Relaxed crystal structures

Sc6RuBi2 (P-62m), relaxed in r2SCAN:
{"group": "P-62m", "cell": {"a": 7.77, "c": 3.992}, "sites": [["Sc", "3f", 0.3858, 0, 0], ["Sc", "3g", 0.7682, 0, 0.5], ["Ru", "1a", 0, 0, 0], ["Bi", "2d", "1/3", "2/3", 0.5]]}
